Relaxed structures from a DFT study of F on C's site next to P on Si's site in SiC (P63mc)

They can include metastable forms and reference structures, such as a clean host or a free molecule. Learned potentials proposed many of the starting structures, and made any amorphous part.

A periodic cell (C199FPSi199), relaxed in DD-r2SCAN (15.1% exact exchange):
400
Lattice="15.3472 0 0 -7.6736 13.2911 0 0 0 20.0951" pbc="T T T"
Si 6.136 0.001 0.001
Si 7.673 2.66 -0.001
Si -0.003 5.317 -0.002
Si 6.138 5.318 -0.001
Si 9.206 5.318 0
Si 12.274 5.32 -0.001
Si -1.538 7.975 0.003
Si 1.531 7.974 0
Si 10.74 7.978 0.004
Si -3.074 10.634 0.004
Si -0.005 10.633 0.001
C 12.252 0.004 1.846
C 1.553 2.675 1.84
C 13.792 2.674 1.842
C 6.127 10.612 1.845
C 3.073 0.007 1.869
C 6.133 0.002 1.887
C 9.198 0 1.879
C 15.336 0.007 1.869
C 4.606 2.662 1.88
C 7.672 2.66 1.883
C 10.739 2.659 1.878
C -0.004 5.315 1.885
C 3.069 5.318 1.883
C 6.138 5.318 1.883
C 9.206 5.319 1.884
C 12.272 5.321 1.885
C -1.542 7.975 1.889
C 1.528 7.972 1.884
C 4.598 7.971 1.879
C 7.669 7.976 1.881
C 10.736 7.981 1.89
C -3.079 10.637 1.892
C -0.009 10.632 1.885
C 3.059 10.629 1.877
C 9.201 10.632 1.871
Si 0 1.832 2.413
Si 6.089 12.377 2.426
Si 3.071 1.779 2.498
Si 6.139 1.775 2.513
Si 9.206 1.772 2.511
Si 12.274 1.771 2.495
Si -1.544 4.432 2.511
Si 1.536 4.434 2.509
Si 4.604 4.434 2.512
Si 7.672 4.432 2.513
Si 10.739 4.431 2.513
Si -3.078 7.092 2.519
Si -0.007 7.087 2.516
Si 3.064 7.088 2.512
Si 6.135 7.09 2.512
Si 9.203 7.091 2.515
Si -1.545 9.748 2.519
Si 1.524 9.744 2.512
Si 4.592 9.74 2.504
Si 7.664 9.748 2.504
Si -4.616 9.753 2.523
Si -6.123 12.401 2.465
Si -3.074 12.41 2.518
Si -0.007 12.404 2.513
Si 3.054 12.401 2.501
C 0.009 1.844 4.257
C 6.087 12.371 4.282
C 3.075 1.781 4.393
C 6.141 1.775 4.403
C 9.21 1.769 4.401
C 12.282 1.762 4.388
C -1.543 4.421 4.407
C 1.537 4.425 4.409
C 4.606 4.434 4.402
C 7.674 4.432 4.403
C 10.741 4.426 4.402
C -3.084 7.092 4.409
C -0.011 7.08 4.407
C 3.062 7.086 4.401
C 6.135 7.092 4.402
C 9.201 7.092 4.404
C -1.554 9.749 4.409
C 1.519 9.74 4.401
C 4.59 9.741 4.394
C -4.636 9.77 4.419
C 7.661 9.754 4.395
C -6.15 12.429 4.367
C -3.087 12.417 4.417
C -0.01 12.403 4.402
C 3.055 12.397 4.391
Si 15.294 0.042 4.555
Si 3.056 0.025 5.032
Si 6.137 0.004 5.029
Si 1.539 2.647 5.008
Si 13.818 2.64 5.024
Si 4.613 2.665 5.026
Si 7.679 2.659 5.025
Si 10.749 2.651 5.022
Si -0.006 5.304 5.029
Si 3.07 5.316 5.027
Si 6.142 5.321 5.025
Si 9.209 5.318 5.024
Si 12.273 5.313 5.028
Si -1.547 7.973 5.029
Si 1.524 7.967 5.025
Si 4.595 7.972 5.025
Si 7.667 7.981 5.025
Si 10.727 7.988 5.031
Si -3.091 10.641 5.035
Si -0.014 10.63 5.026
Si 3.054 10.624 5.021
Si 6.124 10.627 5.015
Si 9.164 10.668 5.047
Si 1.529 13.287 5.023
Si 4.591 13.278 5.003
F 14.969 0.314 6.11
C 3.104 0.049 6.941
C 6.156 0.004 6.911
C 13.857 2.54 6.926
C 1.581 2.633 6.928
C 10.759 2.643 6.905
C 4.628 2.669 6.91
C 7.689 2.659 6.908
C 0.002 5.281 6.912
C 3.075 5.314 6.908
C 6.148 5.323 6.909
C 9.215 5.317 6.907
C 12.285 5.294 6.911
C -1.546 7.968 6.912
C 1.52 7.958 6.909
C 4.591 7.961 6.908
C 7.669 7.987 6.908
C 10.722 8.001 6.914
C -0.018 10.627 6.91
C 3.039 10.611 6.904
C 6.091 10.599 6.895
C -3.098 10.651 6.918
C 9.116 10.751 6.933
C 4.587 13.25 6.885
C 1.537 13.283 6.907
Si 4.644 0.906 7.549
Si 7.689 0.886 7.537
Si 10.757 0.868 7.528
Si 0.002 3.491 7.546
Si 3.096 3.55 7.542
Si 9.228 3.542 7.535
Si 12.317 3.491 7.536
Si 6.159 3.553 7.538
Si -1.532 6.186 7.537
Si 1.532 6.185 7.538
Si 4.606 6.2 7.538
Si 7.683 6.212 7.537
Si 10.745 6.206 7.537
Si 3.056 8.845 7.535
Si -3.082 8.87 7.54
Si -0.01 8.853 7.537
Si 6.123 8.855 7.532
Si 9.174 8.922 7.543
Si -1.546 11.523 7.541
Si 1.521 11.51 7.535
Si 4.575 11.489 7.526
Si 13.859 0.633 7.619
P 1.612 0.901 7.625
Si -4.642 11.547 7.555
Si 7.475 11.634 7.682
C 4.63 0.892 9.436
C 7.688 0.886 9.428
C 10.757 0.877 9.423
C 0.015 3.53 9.437
C 6.153 3.548 9.428
C 9.222 3.543 9.425
C 12.293 3.534 9.427
C 3.088 3.552 9.431
C -1.529 6.197 9.427
C 1.538 6.197 9.428
C 4.611 6.203 9.428
C 7.682 6.206 9.427
C 10.75 6.202 9.426
C -3.069 8.863 9.429
C -0.001 8.857 9.427
C 3.067 8.855 9.427
C 6.136 8.859 9.428
C 9.21 8.868 9.432
C -4.607 11.529 9.444
C -1.533 11.52 9.431
C 1.535 11.514 9.426
C 4.605 11.51 9.426
C 1.6 0.912 9.472
C 13.824 0.878 9.486
C 7.676 11.492 9.531
Si 7.687 2.659 10.047
Si 10.757 2.65 10.044
Si -3.063 5.309 10.043
Si 0.005 5.308 10.048
Si 6.148 5.32 10.048
Si 9.216 5.316 10.046
Si -4.603 7.976 10.046
Si -1.534 7.971 10.047
Si 1.534 7.97 10.047
Si 4.605 7.974 10.048
Si 7.675 7.98 10.048
Si 0.001 10.63 10.048
Si 3.07 10.627 10.047
Si 1.547 13.287 10.046
Si 3.111 0.005 10.079
Si 6.157 0 10.053
Si -1.524 2.65 10.06
Si 1.563 2.679 10.074
Si 4.62 2.663 10.054
Si 3.078 5.321 10.05
Si -6.134 10.627 10.08
Si -3.069 10.635 10.052
Si 6.132 10.621 10.081
Si -7.657 13.284 10.08
Si 4.611 13.279 10.063
C 6.149 -0.001 11.937
C -1.526 2.66 11.945
C 1.546 2.664 11.95
C 4.614 2.66 11.937
C 7.682 2.658 11.931
C 10.751 2.655 11.93
C -3.065 5.314 11.929
C 0.004 5.315 11.934
C 3.075 5.318 11.935
C 6.145 5.318 11.932
C 9.214 5.316 11.93
C -4.601 7.974 11.932
C -1.533 7.972 11.931
C 1.536 7.972 11.932
C 4.606 7.974 11.934
C 7.677 7.976 11.934
C -3.064 10.632 11.937
C 0.003 10.631 11.933
C 3.07 10.629 11.934
C 1.542 13.288 11.932
C 4.608 13.284 11.944
C 0.02 0.006 11.959
C 3.086 0 11.954
C -6.125 10.629 11.959
C 6.134 10.627 11.957
Si 0.009 1.777 12.574
Si 3.081 1.775 12.57
Si 6.148 1.772 12.562
Si 9.216 1.77 12.558
Si 12.285 1.77 12.562
Si -1.531 4.43 12.563
Si 1.54 4.436 12.568
Si 4.611 4.433 12.562
Si 7.68 4.431 12.559
Si 10.748 4.428 12.557
Si -3.067 7.086 12.558
Si 0.002 7.087 12.559
Si 3.072 7.089 12.561
Si 6.142 7.09 12.56
Si 9.212 7.088 12.559
Si -4.596 9.743 12.572
Si -1.531 9.744 12.561
Si 1.536 9.744 12.56
Si 4.602 9.744 12.571
Si 7.678 9.746 12.57
Si -6.125 12.403 12.578
Si -3.056 12.402 12.571
Si 0.008 12.403 12.561
Si 3.073 12.4 12.564
Si 6.147 12.404 12.569
C 9.211 1.771 14.448
C 7.677 4.43 14.45
C 10.746 4.43 14.448
C -3.068 7.088 14.449
C 0.005 1.776 14.459
C 3.076 1.773 14.457
C 6.144 1.772 14.451
C 12.281 1.772 14.451
C -1.533 4.433 14.453
C 1.538 4.434 14.455
C 4.608 4.432 14.451
C 0.001 7.089 14.45
C 3.07 7.089 14.45
C 6.141 7.089 14.451
C 9.211 7.088 14.45
C -4.597 9.744 14.459
C -1.532 9.745 14.452
C 1.535 9.745 14.451
C 4.602 9.745 14.457
C 7.677 9.746 14.457
C -6.131 12.405 14.463
C -3.062 12.403 14.458
C 0.004 12.403 14.451
C 3.071 12.402 14.453
C 6.143 12.405 14.457
Si 0.005 0.001 15.073
Si 3.077 0 15.075
Si 6.145 -0.001 15.073
Si 9.21 -0.001 15.07
Si 12.279 -0.001 15.069
Si -1.533 2.66 15.07
Si 1.539 2.661 15.073
Si 4.61 2.66 15.071
Si 7.678 2.658 15.07
Si 10.745 2.658 15.067
Si -3.068 5.318 15.069
Si 0.001 5.319 15.071
Si 3.072 5.319 15.071
Si 6.142 5.317 15.07
Si 9.211 5.316 15.069
Si -4.601 7.973 15.073
Si -1.534 7.974 15.071
Si 1.535 7.974 15.071
Si 4.604 7.973 15.071
Si 7.676 7.973 15.071
Si -6.134 10.631 15.075
Si -3.064 10.631 15.076
Si 0.001 10.631 15.072
Si 3.068 10.631 15.073
Si 6.14 10.632 15.071
C 10.741 2.66 16.949
C 0.001 0.001 16.954
C 3.073 0.001 16.957
C 6.141 0 16.957
C 9.206 0 16.953
C 12.275 0 16.952
C -1.536 2.661 16.952
C 1.538 2.661 16.955
C 4.609 2.66 16.953
C 7.675 2.659 16.954
C -3.07 5.32 16.953
C 0 5.319 16.954
C 3.071 5.319 16.953
C 6.14 5.317 16.955
C 9.209 5.317 16.954
C -4.603 7.974 16.957
C -1.536 7.975 16.957
C 1.533 7.975 16.955
C 4.603 7.973 16.954
C 7.675 7.973 16.954
C -6.137 10.632 16.957
C -3.068 10.632 16.959
C -0.001 10.632 16.957
C 3.066 10.631 16.955
C 6.138 10.631 16.954
Si 1.536 0.887 17.576
Si 4.608 0.888 17.581
Si 7.673 0.887 17.583
Si 10.739 0.888 17.575
Si 13.811 0.887 17.574
Si 0 3.548 17.576
Si 3.075 3.548 17.576
Si 6.142 3.546 17.582
Si 9.208 3.546 17.581
Si 12.273 3.548 17.575
Si -1.536 6.204 17.584
Si 1.535 6.203 17.583
Si 4.605 6.202 17.582
Si 7.675 6.202 17.583
Si 10.743 6.204 17.585
Si -3.07 8.861 17.587
Si -0.001 8.861 17.585
Si 3.068 8.859 17.582
Si 6.138 8.856 17.576
Si 9.208 8.859 17.582
Si -4.603 11.519 17.583
Si -1.535 11.519 17.586
Si 1.532 11.519 17.583
Si 4.601 11.518 17.576
Si 7.673 11.518 17.576
C 1.534 0.889 19.465
C 4.605 0.89 19.47
C 7.669 0.888 19.473
C 10.732 0.891 19.461
C 13.806 0.888 19.461
C -0.002 3.548 19.463
C 6.14 3.546 19.472
C 9.205 3.547 19.472
C 3.077 3.55 19.46
C 12.267 3.551 19.46
C -1.537 6.204 19.475
C 1.533 6.202 19.474
C 4.604 6.202 19.472
C 7.673 6.203 19.473
C 10.74 6.206 19.476
C -3.072 8.863 19.478
C -0.004 8.861 19.475
C 3.066 8.859 19.472
C 6.136 8.852 19.462
C 9.205 8.86 19.472
C -4.606 11.52 19.472
C -1.539 11.52 19.477
C 1.529 11.519 19.472
C 4.598 11.517 19.462
C 7.67 11.518 19.465
Si 3.072 0.004 20.081
Si 9.202 0.001 20.09
Si 12.263 0.003 20.068
Si 15.343 0.001 20.071
Si 1.544 2.668 20.065
Si 4.607 2.662 20.09
Si 10.738 2.661 20.088
Si 13.8 2.667 20.066
Si 3.069 5.318 20.092
Si 4.601 7.972 20.091
Si 7.671 7.973 20.092
Si 3.063 10.631 20.089
Si 6.132 10.621 20.068
Si 9.205 10.631 20.083

A periodic cell (C199FPSi199, charge +2), relaxed in r2SCAN:
400
Lattice="15.3894 0 0 -7.6947 13.3276 0 0 0 20.1543" pbc="T T T"
Si -1.524 2.664 0.004
Si 1.523 2.67 0.012
Si 4.615 2.664 0.003
Si 7.695 2.664 -0.001
Si 10.775 2.662 0.001
Si -3.075 5.331 0.001
Si -0.001 5.338 0.002
Si 3.073 5.329 0.002
Si 6.155 5.326 -0.002
Si 9.235 5.326 -0.001
Si -1.539 7.996 -0.002
Si 1.534 7.995 -0.001
F 7.361 12.839 1.49
C 3.085 0.022 1.884
C 6.159 0.009 1.886
C 9.229 0.005 1.885
C 12.301 -0.001 1.874
C -1.484 2.667 1.921
C 1.533 2.712 1.926
C 4.614 2.672 1.894
C 7.702 2.667 1.89
C 10.796 2.663 1.891
C -3.074 5.334 1.891
C 0.003 5.345 1.894
C 3.083 5.341 1.891
C 6.16 5.33 1.889
C 9.239 5.329 1.889
C -1.542 8.003 1.89
C 1.537 8 1.89
C 4.61 7.978 1.884
C 7.696 7.996 1.886
C 10.769 7.997 1.885
C 6.123 10.606 1.874
C -3.081 10.669 1.888
C -0.004 10.667 1.888
C 3.07 10.658 1.886
C 9.216 10.679 1.879
Si 3.088 1.803 2.543
Si 6.162 1.786 2.526
Si 9.241 1.781 2.523
Si 12.328 1.778 2.535
Si 7.699 4.444 2.522
Si 10.778 4.445 2.524
Si -1.529 4.47 2.536
Si 1.547 4.492 2.54
Si 4.621 4.453 2.526
Si -3.074 7.113 2.524
Si -0.002 7.122 2.525
Si 3.073 7.11 2.523
Si 6.155 7.103 2.521
Si 9.233 7.103 2.522
Si 4.583 9.732 2.521
Si -4.599 9.759 2.525
Si -1.536 9.776 2.523
Si 1.53 9.774 2.521
Si 7.683 9.758 2.528
Si 5.966 12.305 2.53
Si -3.043 12.438 2.531
Si 0.001 12.44 2.523
Si 3.048 12.432 2.521
P 0.059 1.856 2.59
Si -5.922 12.34 2.624
C 0.014 1.841 4.426
C 3.081 1.791 4.427
C 6.16 1.783 4.418
C 9.24 1.781 4.416
C 12.324 1.786 4.419
C 7.698 4.447 4.416
C 10.777 4.448 4.417
C -1.537 4.462 4.422
C 1.546 4.468 4.426
C 4.62 4.451 4.419
C -3.078 7.117 4.417
C 0 7.12 4.418
C 3.08 7.118 4.417
C 6.157 7.112 4.415
C 9.235 7.111 4.415
C -4.618 9.78 4.415
C -1.54 9.782 4.416
C 1.539 9.781 4.415
C 4.617 9.778 4.413
C 7.697 9.776 4.414
C -6.142 12.449 4.427
C -3.073 12.448 4.419
C 0.003 12.445 4.415
C 3.083 12.444 4.412
C 6.174 12.45 4.365
Si 0.004 0.027 5.021
Si 6.167 0.009 5.047
Si 9.235 0.007 5.043
Si 12.307 0.015 5.038
Si 4.63 2.68 5.049
Si 7.7 2.672 5.043
Si 10.773 2.674 5.044
Si -3.081 5.344 5.047
Si 6.161 5.336 5.044
Si 9.236 5.333 5.043
Si -4.617 7.997 5.045
Si -1.539 8.005 5.045
Si 1.54 8.005 5.045
Si 4.619 7.998 5.045
Si 7.696 7.99 5.044
Si -3.073 10.667 5.048
Si 0.001 10.668 5.044
Si 3.076 10.665 5.043
Si 6.16 10.653 5.039
Si 3.106 0.027 5.066
Si -1.548 2.703 5.059
Si 1.563 2.709 5.067
Si 0.003 5.35 5.053
Si 3.088 5.348 5.051
Si 9.233 10.644 5.058
C 0.001 0.011 6.903
C 3.081 0.007 6.935
C 6.159 0.005 6.93
C 9.237 0.004 6.927
C 12.319 0.002 6.918
C -1.536 2.675 6.933
C 1.544 2.677 6.939
C 4.621 2.672 6.932
C 7.698 2.67 6.929
C 10.777 2.67 6.928
C -3.077 5.338 6.931
C 0.002 5.34 6.934
C 3.082 5.339 6.934
C 6.159 5.336 6.93
C 9.236 5.335 6.929
C -4.616 8.002 6.929
C -1.538 8.003 6.93
C 1.54 8.003 6.93
C 4.619 8.002 6.929
C 7.697 8.001 6.927
C -6.155 10.669 6.93
C -3.077 10.668 6.93
C 0.001 10.667 6.928
C 3.079 10.667 6.926
C 6.158 10.672 6.918
Si 1.542 0.898 7.561
Si 4.625 0.897 7.568
Si 7.699 0.894 7.563
Si 10.774 0.893 7.558
Si 13.851 0.897 7.557
Si 0.002 3.566 7.569
Si 3.087 3.565 7.57
Si 6.162 3.56 7.564
Si 9.236 3.558 7.562
Si 12.31 3.563 7.566
Si -1.539 6.227 7.565
Si 1.542 6.227 7.566
Si 4.622 6.225 7.565
Si 7.697 6.222 7.562
Si 10.773 6.224 7.563
Si -3.076 8.889 7.563
Si 0.001 8.89 7.563
Si 3.079 8.889 7.562
Si 6.157 8.888 7.559
Si 9.235 8.885 7.564
Si -4.612 11.554 7.565
Si -1.536 11.555 7.563
Si 1.539 11.554 7.561
Si 4.616 11.554 7.558
Si 7.695 11.558 7.555
C 13.853 0.891 9.448
C 4.618 11.554 9.449
C 7.695 11.556 9.446
C 1.538 0.891 9.451
C 4.618 0.892 9.457
C 7.696 0.891 9.455
C 10.775 0.89 9.45
C 0.001 3.558 9.458
C 3.08 3.558 9.459
C 6.158 3.557 9.456
C 9.235 3.556 9.455
C 12.312 3.557 9.456
C -1.538 6.223 9.457
C 1.54 6.223 9.458
C 4.619 6.222 9.456
C 7.696 6.222 9.454
C 10.773 6.222 9.455
C -3.078 8.888 9.455
C 0 8.888 9.455
C 3.079 8.888 9.454
C 6.157 8.89 9.45
C 9.234 8.888 9.454
C -4.616 11.554 9.454
C -1.538 11.554 9.455
C 1.539 11.553 9.453
Si 0 0.003 10.076
Si 3.079 0.003 10.078
Si 6.158 0.002 10.08
Si 9.235 0.002 10.077
Si 12.312 0.002 10.075
Si -1.538 2.669 10.078
Si 1.54 2.669 10.08
Si 4.62 2.669 10.082
Si 7.696 2.668 10.08
Si 10.773 2.668 10.078
Si -3.078 5.335 10.08
Si 0.001 5.336 10.081
Si 3.079 5.335 10.082
Si 6.157 5.333 10.08
Si 9.235 5.333 10.079
Si -4.616 7.998 10.078
Si -1.538 8 10.08
Si 1.539 8 10.08
Si 4.617 7.999 10.077
Si 7.695 7.998 10.077
Si -6.155 10.665 10.075
Si -3.076 10.664 10.079
Si 0.001 10.664 10.079
Si 3.077 10.664 10.076
Si 6.156 10.665 10.074
C -0.001 0 11.964
C 3.077 0.001 11.966
C 6.155 0.001 11.968
C 9.233 0.001 11.965
C 12.311 0 11.963
C -1.539 2.665 11.966
C 1.539 2.665 11.968
C 4.617 2.666 11.969
C 7.695 2.665 11.968
C 10.772 2.665 11.966
C -3.078 5.331 11.967
C 0 5.331 11.969
C 3.078 5.331 11.969
C 6.156 5.33 11.968
C 9.234 5.33 11.967
C -4.617 7.996 11.965
C -1.539 7.997 11.968
C 1.538 7.997 11.967
C 4.616 7.996 11.964
C 7.694 7.996 11.964
C -6.156 10.663 11.963
C -3.078 10.663 11.966
C -0.001 10.663 11.966
C 3.077 10.662 11.963
C 6.155 10.662 11.961
Si -0.001 1.777 12.593
Si 3.078 1.777 12.596
Si 6.156 1.777 12.598
Si 9.233 1.777 12.596
Si 12.31 1.777 12.593
Si -1.54 4.443 12.595
Si 1.538 4.442 12.597
Si 4.617 4.443 12.598
Si 7.695 4.442 12.597
Si 10.772 4.442 12.596
Si -3.078 7.107 12.596
Si -0.001 7.108 12.597
Si 3.077 7.107 12.596
Si 6.155 7.107 12.594
Si 9.233 7.107 12.594
Si -4.616 9.772 12.591
Si -1.539 9.773 12.596
Si 1.537 9.773 12.595
Si 4.614 9.772 12.589
Si 7.694 9.771 12.589
Si -6.156 12.439 12.591
Si -3.078 12.439 12.595
Si -0.001 12.439 12.596
Si 3.076 12.438 12.592
Si 6.154 12.438 12.59
C -0.002 1.773 14.493
C 3.076 1.775 14.495
C 6.154 1.776 14.495
C 9.233 1.775 14.493
C 12.31 1.775 14.491
C -1.54 4.441 14.492
C 1.537 4.438 14.496
C 4.615 4.44 14.495
C 7.694 4.44 14.493
C 10.772 4.44 14.493
C -3.078 7.104 14.493
C -0.002 7.105 14.494
C 3.074 7.103 14.492
C 6.154 7.105 14.491
C 9.233 7.105 14.491
C -4.615 9.768 14.486
C -1.54 9.771 14.492
C 1.536 9.77 14.491
C 4.61 9.767 14.484
C 7.693 9.769 14.485
C -6.157 12.436 14.49
C -3.081 12.438 14.494
C -0.003 12.437 14.492
C 3.074 12.436 14.488
C 6.152 12.435 14.488
Si 6.154 -0.001 15.113
Si 1.537 2.662 15.112
Si 4.616 2.664 15.115
Si 7.694 2.664 15.114
Si 10.771 2.664 15.113
Si 13.848 2.665 15.106
Si -0.002 5.329 15.114
Si 3.076 5.327 15.115
Si 6.155 5.328 15.113
Si 9.233 5.328 15.113
Si 12.31 5.328 15.114
Si -1.54 7.994 15.113
Si 1.536 7.993 15.113
Si 4.613 7.99 15.108
Si 7.694 7.991 15.107
Si 10.772 7.992 15.11
Si -3.079 10.658 15.109
Si -0.002 10.66 15.112
Si 3.073 10.657 15.107
Si 6.148 10.652 15.095
Si 9.237 10.653 15.096
Si -4.619 13.325 15.109
Si 1.535 13.326 15.11
Si 4.611 13.324 15.102
Si 7.692 13.323 15.1
C 1.534 2.658 17.013
C 4.612 2.662 17.01
C 7.693 2.663 17.006
C 10.773 2.663 17.007
C 13.849 2.664 17.002
C -0.002 5.326 17.008
C 3.073 5.322 17.009
C 6.154 5.326 17.005
C 9.233 5.326 17.005
C 12.312 5.325 17.009
C -1.541 7.993 17.005
C 1.535 7.992 17.004
C 4.61 7.986 17
C 7.693 7.989 17
C 10.773 7.99 17.003
C 6.143 10.645 16.984
C 9.24 10.648 16.985
C -3.08 10.658 17.003
C -0.004 10.659 17.004
C 3.072 10.656 17
C -4.622 13.324 17.01
C -1.544 13.325 17.006
C 1.534 13.324 17.003
C 4.607 13.321 16.997
C 7.687 13.315 17.007
Si 1.537 0.884 17.616
Si 4.616 0.887 17.632
Si 7.691 0.887 17.631
Si 10.763 0.886 17.626
Si 13.829 0.891 17.597
Si 3.075 3.549 17.639
Si -0.003 3.553 17.632
Si 6.155 3.55 17.634
Si 9.232 3.551 17.634
Si 12.311 3.551 17.637
Si -1.541 6.217 17.634
Si 1.537 6.216 17.634
Si 4.614 6.21 17.631
Si 7.694 6.212 17.631
Si 10.772 6.213 17.632
Si -3.079 8.88 17.63
Si -0.003 8.882 17.632
Si 3.073 8.878 17.629
Si 6.149 8.867 17.619
Si 9.234 8.872 17.624
Si -4.617 11.542 17.621
Si -1.541 11.547 17.63
Si 1.534 11.546 17.629
Si 4.609 11.54 17.617
Si 7.69 11.508 17.575
C 4.605 0.886 19.534
C 7.689 0.887 19.529
C 10.766 0.885 19.527
C 13.83 0.884 19.516
C 3.065 3.54 19.546
C 6.153 3.548 19.534
C 9.237 3.549 19.534
C 12.323 3.544 19.546
C -0.001 3.551 19.537
C -1.539 6.218 19.533
C 1.537 6.216 19.533
C 4.612 6.206 19.529
C 7.695 6.212 19.53
C 10.774 6.213 19.531
C -3.08 8.883 19.53
C -0.003 8.884 19.531
C 3.074 8.878 19.528
C 6.148 8.862 19.519
C 9.232 8.878 19.528
C -4.621 11.545 19.526
C -1.543 11.55 19.53
C 1.535 11.548 19.528
C 4.61 11.54 19.521
C 7.683 11.495 19.467
C 1.511 0.868 19.566
Si 7.65 13.271 19.88
Si 4.607 7.98 20.147
Si 7.693 7.986 20.148
Si 10.774 7.99 20.147
Si 6.132 10.624 20.123
Si -3.075 10.657 20.148
Si 3.066 10.652 20.147
Si 9.238 10.651 20.125
Si -4.615 13.313 20.141
Si -1.541 13.326 20.148
Si 1.53 13.324 20.147
Si 4.591 13.313 20.129
Si -0.004 10.66 20.151
